Relaxed structures from a DFT study of cyclo[C(CH3)(NCH3)N(CH3)Si] adsorbed on Ir(111)

They can include metastable forms and reference structures, such as a clean host or a free molecule. Learned potentials proposed many of the starting structures, and made any amorphous part.

A slab (C4H9Ir96N2Si), relaxed in rev-vdW-DF2 with the first 64 atoms held:
112
Lattice="10.9144 0 0 -5.4572 9.4522 0 0 0 30" pbc="T T F"
Ir 1.364 0.788 6
Ir 4.093 0.788 6
Ir 6.822 0.788 6
Ir 9.55 0.788 6
Ir 0 3.151 6
Ir 2.729 3.151 6
Ir 5.457 3.151 6
Ir 8.186 3.151 6
Ir -1.364 5.514 6
Ir 1.364 5.514 6
Ir 4.093 5.514 6
Ir 6.822 5.514 6
Ir -2.729 7.877 6
Ir 0 7.877 6
Ir 2.729 7.877 6
Ir 5.457 7.877 6
Ir 0 0 8.228
Ir 2.729 0 8.228
Ir 5.457 0 8.228
Ir 8.186 0 8.228
Ir -1.364 2.363 8.228
Ir 1.364 2.363 8.228
Ir 4.093 2.363 8.228
Ir 6.822 2.363 8.228
Ir -2.729 4.726 8.228
Ir 0 4.726 8.228
Ir 2.729 4.726 8.228
Ir 5.457 4.726 8.228
Ir -4.093 7.089 8.228
Ir -1.364 7.089 8.228
Ir 1.364 7.089 8.228
Ir 4.093 7.089 8.228
Ir 0 1.575 10.456
Ir 2.729 1.575 10.456
Ir 5.457 1.575 10.456
Ir 8.186 1.575 10.456
Ir -1.364 3.938 10.456
Ir 1.364 3.938 10.456
Ir 4.093 3.938 10.456
Ir 6.822 3.938 10.456
Ir -2.729 6.301 10.456
Ir 0 6.301 10.456
Ir 2.729 6.301 10.456
Ir 5.457 6.301 10.456
Ir -4.093 8.665 10.456
Ir -1.364 8.665 10.456
Ir 1.364 8.665 10.456
Ir 4.093 8.665 10.456
Ir 1.364 0.788 12.684
Ir 4.093 0.788 12.684
Ir 6.822 0.788 12.684
Ir 9.55 0.788 12.684
Ir 0 3.151 12.684
Ir 2.729 3.151 12.684
Ir 5.457 3.151 12.684
Ir 8.186 3.151 12.684
Ir -1.364 5.514 12.684
Ir 1.364 5.514 12.684
Ir 4.093 5.514 12.684
Ir 6.822 5.514 12.684
Ir -2.729 7.877 12.684
Ir 0 7.877 12.684
Ir 2.729 7.877 12.684
Ir 5.457 7.877 12.684
Ir 0.002 0.009 14.892
Ir 2.744 0 14.894
Ir -1.349 2.377 14.909
Ir 1.367 2.372 14.879
Ir 4.102 2.366 14.9
Ir 6.833 2.36 14.891
Ir -2.707 4.727 14.906
Ir 0.011 4.729 14.923
Ir 5.461 4.726 14.902
Ir 2.728 4.755 14.92
Ir -4.087 7.085 14.903
Ir -1.35 7.076 14.905
Ir 1.36 7.077 14.901
Ir 4.082 7.076 14.907
Ir 0.029 9.436 14.919
Ir 2.73 9.448 14.91
Ir 0.024 1.545 17.076
Ir 2.753 1.552 17.078
Ir 5.482 1.576 17.075
Ir 8.19 1.576 17.079
Ir 1.494 3.855 17.107
Ir 4.132 3.941 17.087
Ir 6.822 3.927 17.084
Ir -2.759 6.31 17.077
Ir 5.474 6.296 17.086
Ir -4.074 8.665 17.077
Ir -1.378 8.682 17.056
Ir 4.157 8.68 17.051
Ir -1.432 3.895 17.173
Ir 2.731 6.32 17.202
Ir -0.048 6.369 17.216
Ir 1.41 8.655 17.17
Si 0.097 4.535 18.787
N 1.874 7.413 18.832
C 0.549 6.854 19.25
H 3.656 8.333 19.497
H -0.353 8.835 19.485
C 2.76 7.854 19.924
N 0.623 5.6 20.015
C -0.312 7.865 20.002
H -1.335 7.472 20.095
H 3.082 6.981 20.514
H 2.243 8.585 20.567
H 0.08 8.041 21.018
C 0.684 5.515 21.465
H 0.802 4.457 21.741
H 1.55 6.062 21.866
H -0.227 5.899 21.955

A slab (C4H9Ir96N2Si), relaxed in rev-vdW-DF2 with the first 64 atoms held:
112
Lattice="10.9144 0 0 -5.4572 9.4522 0 0 0 30" pbc="T T F"
Ir 1.364 0.788 6
Ir 4.093 0.788 6
Ir 6.822 0.788 6
Ir 9.55 0.788 6
Ir 0 3.151 6
Ir 2.729 3.151 6
Ir 5.457 3.151 6
Ir 8.186 3.151 6
Ir -1.364 5.514 6
Ir 1.364 5.514 6
Ir 4.093 5.514 6
Ir 6.822 5.514 6
Ir -2.729 7.877 6
Ir 0 7.877 6
Ir 2.729 7.877 6
Ir 5.457 7.877 6
Ir 0 0 8.228
Ir 2.729 0 8.228
Ir 5.457 0 8.228
Ir 8.186 0 8.228
Ir -1.364 2.363 8.228
Ir 1.364 2.363 8.228
Ir 4.093 2.363 8.228
Ir 6.822 2.363 8.228
Ir -2.729 4.726 8.228
Ir 0 4.726 8.228
Ir 2.729 4.726 8.228
Ir 5.457 4.726 8.228
Ir -4.093 7.089 8.228
Ir -1.364 7.089 8.228
Ir 1.364 7.089 8.228
Ir 4.093 7.089 8.228
Ir 0 1.575 10.456
Ir 2.729 1.575 10.456
Ir 5.457 1.575 10.456
Ir 8.186 1.575 10.456
Ir -1.364 3.938 10.456
Ir 1.364 3.938 10.456
Ir 4.093 3.938 10.456
Ir 6.822 3.938 10.456
Ir -2.729 6.301 10.456
Ir 0 6.301 10.456
Ir 2.729 6.301 10.456
Ir 5.457 6.301 10.456
Ir -4.093 8.665 10.456
Ir -1.364 8.665 10.456
Ir 1.364 8.665 10.456
Ir 4.093 8.665 10.456
Ir 1.364 0.788 12.684
Ir 4.093 0.788 12.684
Ir 6.822 0.788 12.684
Ir 9.55 0.788 12.684
Ir 0 3.151 12.684
Ir 2.729 3.151 12.684
Ir 5.457 3.151 12.684
Ir 8.186 3.151 12.684
Ir -1.364 5.514 12.684
Ir 1.364 5.514 12.684
Ir 4.093 5.514 12.684
Ir 6.822 5.514 12.684
Ir -2.729 7.877 12.684
Ir 0 7.877 12.684
Ir 2.729 7.877 12.684
Ir 5.457 7.877 12.684
Ir 2.732 0.035 14.942
Ir 8.201 0.005 14.895
Ir -1.348 2.367 14.911
Ir 1.363 2.37 14.925
Ir 4.086 2.364 14.896
Ir 6.836 2.365 14.898
Ir -2.724 4.725 14.895
Ir 0.002 4.71 14.927
Ir 2.732 4.713 14.892
Ir 5.441 4.709 14.938
Ir -4.085 7.089 14.901
Ir -1.364 7.086 14.895
Ir 1.364 7.077 14.897
Ir 4.1 7.083 14.901
Ir -5.444 9.44 14.868
Ir 0 9.45 14.887
Ir 0.006 1.488 17.113
Ir 5.521 1.534 17.057
Ir 8.178 1.554 17.084
Ir 6.841 3.937 17.076
Ir -2.726 6.308 17.078
Ir 0.007 6.339 17.082
Ir 2.747 6.326 17.058
Ir 5.466 6.301 17.083
Ir -4.077 8.658 17.082
Ir -1.345 8.656 17.08
Ir 1.384 8.652 17.077
Ir 4.12 8.65 17.071
Ir 2.785 1.582 17.203
Ir 4.136 3.898 17.161
Ir -1.404 3.988 17.187
Ir 1.39 4.009 17.234
N 3.27 2.897 18.837
Si -0.124 2.978 18.842
C 2.126 3.762 19.255
H 4.967 1.829 19.512
H 3.362 5.558 19.451
C 4.094 2.353 19.932
N 1.09 3.068 20.042
C 2.562 5.026 19.989
H 1.701 5.701 20.096
H 3.503 1.628 20.514
H 4.453 3.166 20.583
H 2.939 4.79 21
C 1.063 3.003 21.494
H 0.228 2.353 21.792
H 1.987 2.562 21.895
H 0.916 3.99 21.966

A slab (C4H9Ir96N2Si), relaxed in rev-vdW-DF2 with the first 64 atoms held:
112
Lattice="10.9144 0 0 -5.4572 9.4522 0 0 0 30" pbc="T T F"
Ir 1.364 0.788 6
Ir 4.093 0.788 6
Ir 6.822 0.788 6
Ir 9.55 0.788 6
Ir 0 3.151 6
Ir 2.729 3.151 6
Ir 5.457 3.151 6
Ir 8.186 3.151 6
Ir -1.364 5.514 6
Ir 1.364 5.514 6
Ir 4.093 5.514 6
Ir 6.822 5.514 6
Ir -2.729 7.877 6
Ir 0 7.877 6
Ir 2.729 7.877 6
Ir 5.457 7.877 6
Ir 0 0 8.228
Ir 2.729 0 8.228
Ir 5.457 0 8.228
Ir 8.186 0 8.228
Ir -1.364 2.363 8.228
Ir 1.364 2.363 8.228
Ir 4.093 2.363 8.228
Ir 6.822 2.363 8.228
Ir -2.729 4.726 8.228
Ir 0 4.726 8.228
Ir 2.729 4.726 8.228
Ir 5.457 4.726 8.228
Ir -4.093 7.089 8.228
Ir -1.364 7.089 8.228
Ir 1.364 7.089 8.228
Ir 4.093 7.089 8.228
Ir 0 1.575 10.456
Ir 2.729 1.575 10.456
Ir 5.457 1.575 10.456
Ir 8.186 1.575 10.456
Ir -1.364 3.938 10.456
Ir 1.364 3.938 10.456
Ir 4.093 3.938 10.456
Ir 6.822 3.938 10.456
Ir -2.729 6.301 10.456
Ir 0 6.301 10.456
Ir 2.729 6.301 10.456
Ir 5.457 6.301 10.456
Ir -4.093 8.665 10.456
Ir -1.364 8.665 10.456
Ir 1.364 8.665 10.456
Ir 4.093 8.665 10.456
Ir 1.364 0.788 12.684
Ir 4.093 0.788 12.684
Ir 6.822 0.788 12.684
Ir 9.55 0.788 12.684
Ir 0 3.151 12.684
Ir 2.729 3.151 12.684
Ir 5.457 3.151 12.684
Ir 8.186 3.151 12.684
Ir -1.364 5.514 12.684
Ir 1.364 5.514 12.684
Ir 4.093 5.514 12.684
Ir 6.822 5.514 12.684
Ir -2.729 7.877 12.684
Ir 0 7.877 12.684
Ir 2.729 7.877 12.684
Ir 5.457 7.877 12.684
Ir 4.103 2.344 14.906
Ir 6.817 2.342 14.909
Ir 1.372 2.36 14.904
Ir 9.544 2.357 14.892
Ir -2.724 4.727 14.91
Ir 0.006 4.741 14.906
Ir 2.731 4.722 14.902
Ir 5.466 4.718 14.891
Ir -4.065 7.073 14.918
Ir -1.355 7.099 14.902
Ir 1.338 7.074 14.92
Ir 4.094 7.08 14.9
Ir -5.45 9.439 14.894
Ir -2.71 9.446 14.906
Ir 0.002 9.441 14.924
Ir 2.723 9.445 14.878
Ir -1.345 3.874 17.05
Ir 0.009 1.558 17.077
Ir 2.706 1.597 17.077
Ir 8.224 1.569 17.076
Ir 1.378 3.926 17.086
Ir 4.103 3.945 17.084
Ir 6.823 3.935 17.079
Ir 2.746 6.267 17.088
Ir 5.47 6.281 17.075
Ir 1.502 8.594 17.106
Ir -4.115 8.666 17.056
Ir 4.125 8.655 17.079
Ir 5.462 1.657 17.172
Ir -2.696 6.27 17.167
Ir -0.012 6.286 17.204
Ir -1.45 8.671 17.223
Si 5.664 0.015 18.782
N -1.384 6.472 18.833
C -1.559 7.896 19.256
H -1.382 4.455 19.463
H -3.718 7.639 19.536
C -1.387 5.463 19.91
C -2.862 8.136 20.017
N -0.443 8.488 20.012
H -3.057 9.216 20.061
H -2.292 5.566 20.528
H -0.485 5.569 20.531
H -2.791 7.76 21.052
H 0.541 7.236 21.425
C -0.058 8.16 21.372
H 0.555 8.979 21.774
H -0.936 8.047 22.027
